Relaxed surfaces of N5Ti4In (R-3m)

Miller indices refer to the conventional cell with roughly a = 3.0 Å, c = 41.8 Å. A slab's termination, or an adsorbate's site, needn't be the most stable one. Unless it was free, the lattice is the bulk crystal's, which may come from another functional.

A (0001) slab (1 In, 5 N and 4 Ti atoms), relaxed in r2SCAN with the first 3 atoms held:
10
Lattice="3.0123 0 0 -1.5061 2.6087 0 0 0 26.4007" pbc="T T F"
N 0 1.739 11.948
Ti 0 0 13.172
N 1.506 0.87 14.365
In 0 0 7.477
N 0 0 9.676
Ti 1.506 0.87 10.647
Ti 0 1.739 15.603
N 0 0 16.72
Ti 1.506 0.87 18.264
N 0 1.739 19.005
